Relaxed structures: NaSbO3/PbHf0.25Ge0.75O3 on NdGaO3(001)

Each layer is strained to the substrate's lattice, and an alloy is one ordered cell. In a superlattice, the layers' middles were held while the interfaces relaxed.

Bulk PbHf0.25Ge0.75O3, strained in its (001) plane, started from a⁻a⁻c⁺ tilts (PbHf0.25Ge0.75O3), relaxed in r2SCAN:
{"group": "P-1", "cell": {"a": 5.47, "b": 5.47, "c": 7.921, "alpha": 90.0, "beta": 90.0, "gamma": 90.0}, "sites": [["Ge", "1b", 0, 0, 0.5], ["Ge", "1e", 0.5, 0.5, 0], ["Ge", "1h", 0.5, 0.5, 0.5], ["Hf", "1a", 0, 0, 0], ["O", "2i", 0.0001, 0, 0.2643], ["O", "2i", 0.2377, 0.7388, 0.5], ["O", "2i", 0.2536, 0.2721, 0.9999], ["O", "2i", 0.2612, 0.2377, 0.5001], ["O", "2i", 0.2721, 0.7464, 0], ["O", "2i", 0.4998, 0.5, 0.2609], ["Pb", "2i", 0.0001, 0.5, 0.261], ["Pb", "2i", 0.5, 0, 0.739]]}

Bulk PbHf0.25Ge0.75O3, strained in its (001) plane, started from a⁻a⁻c⁻ tilts (PbHf0.25Ge0.75O3), relaxed in r2SCAN:
{"group": "P-1", "cell": {"a": 5.47, "b": 5.47, "c": 7.92, "alpha": 90.01, "beta": 90.01, "gamma": 90.0}, "sites": [["Ge", "1b", 0, 0, 0.5], ["Ge", "1e", 0.5, 0.5, 0], ["Ge", "1h", 0.5, 0.5, 0.5], ["Hf", "1a", 0, 0, 0], ["O", "2i", 0.0001, 0.0007, 0.2643], ["O", "2i", 0.2377, 0.2612, 0.5005], ["O", "2i", 0.2536, 0.7279, 0.0003], ["O", "2i", 0.2612, 0.7623, 0.4996], ["O", "2i", 0.2721, 0.2536, 0.9995], ["O", "2i", 0.4996, 0.4987, 0.2609], ["Pb", "2i", 0.0003, 0.5002, 0.261], ["Pb", "2i", 0.4999, 0.9994, 0.739]]}

A superlattice of the two layers (10 Ge, 3 Hf, 11 Na, 72 O, 13 Pb and 11 Sb atoms), relaxed in r2SCAN:
120
Lattice="5.47 0 0 0 5.47 0 0.0004 -0.0003 46.8011" pbc="T T T"
Sb 5.465 5.461 0.027
Ge 2.704 2.724 0.057
O 3.915 1.244 0.162
O 4.215 3.922 0.16
Na 5.448 2.597 1.835
Na 2.747 5.304 1.834
O 0.417 0.099 1.919
O 2.333 2.822 1.867
O 3.845 1.107 3.484
O 4.356 3.852 3.482
Sb 2.737 2.728 3.795
Sb 5.457 5.465 3.838
O 1.119 1.595 4.143
O 1.605 4.328 4.137
Na 2.688 0.194 5.724
O 3.201 2.612 5.732
Na 0.038 2.922 5.729
O 4.988 5.343 5.748
O 1.131 1.595 7.313
O 1.604 4.33 7.313
Sb 0 0 7.658
Sb 2.735 2.735 7.658
O 3.866 1.14 8.003
O 4.339 3.875 8.003
O 0.482 0.122 9.572
Na 5.429 2.538 9.572
O 2.253 2.857 9.572
Na 2.776 5.273 9.572
O 3.866 1.14 11.142
O 4.339 3.875 11.142
Sb 0 0 11.487
Sb 2.735 2.735 11.487
O 1.131 1.595 11.832
O 1.604 4.33 11.832
Na 2.694 0.197 13.401
O 3.217 2.613 13.401
Na 0.041 2.932 13.401
O 4.988 5.348 13.401
O 1.134 1.596 14.952
O 1.609 4.332 14.984
Sb 5.469 0.005 15.299
Sb 2.74 2.731 15.309
O 3.867 1.136 15.647
O 4.344 3.876 15.655
O 0.466 0.162 17.202
Na 5.45 2.557 17.215
O 2.28 2.81 17.219
Na 2.767 5.267 17.208
O 4.342 3.873 18.793
O 3.846 1.109 18.856
Sb 2.738 2.725 19.142
Sb 0.01 5.465 19.098
O 1.633 4.362 19.309
O 1.104 1.628 19.459
O 5.26 5.365 21.037
O 3.068 2.784 21.077
Pb 2.745 0.012 21.248
Na 0.007 2.784 21.286
O 1.429 1.468 22.981
O 1.459 4.045 23.001
Hf 0.011 0.008 23.097
Ge 2.757 2.742 23.105
O 4.034 1.43 23.191
O 4.042 4.045 23.227
Pb 0.008 2.738 25.14
O 2.63 2.73 25.144
O 0.066 0.009 25.18
Pb 2.77 5.461 25.166
Ge 0.012 0.003 27.03
O 4.083 1.35 26.992
Ge 2.719 2.732 27.031
O 4.116 4.09 26.981
O 1.344 1.385 27.089
O 1.381 4.123 27.077
O 2.785 2.742 28.92
Pb 5.441 2.736 28.909
Pb 2.733 5.466 28.912
O 5.43 5.467 28.884
Hf 0 0 30.96
O 1.488 1.387 30.96
O 4.083 1.488 30.96
Ge 2.735 2.735 30.96
O 1.388 3.982 30.96
O 3.982 4.082 30.96
Pb 2.735 0 33.028
O 2.736 2.735 33.027
Pb 5.47 2.735 33.028
O 5.47 0 33.053
Ge 0 0 34.92
O 4.042 1.3 34.921
O 1.3 1.428 34.92
Ge 2.735 2.735 34.92
O 4.17 4.041 34.921
O 1.429 4.17 34.92
O 0.001 0 36.787
Pb 2.735 0 36.813
Pb 0.001 2.735 36.813
O 2.734 2.735 36.814
Hf 0.002 0.004 38.894
O 1.457 1.423 38.868
O 4.052 1.468 38.906
Ge 2.732 2.737 38.854
O 1.414 4.012 38.864
O 4.001 4.062 38.906
O 0.057 0.011 40.988
Pb 0.042 2.728 40.979
O 2.638 2.772 41.004
Pb 2.745 5.436 40.98
O 4.12 1.384 42.789
O 4.092 4.143 42.794
Ge 5.457 0.01 42.864
O 1.352 1.373 42.942
Ge 2.75 2.74 42.882
O 1.346 4.127 42.946
Pb 2.709 0.025 44.778
O 5.322 0.017 44.808
O 2.875 2.74 44.794
Pb 0 2.754 44.775
O 1.261 1.515 46.569
O 1.515 4.197 46.572
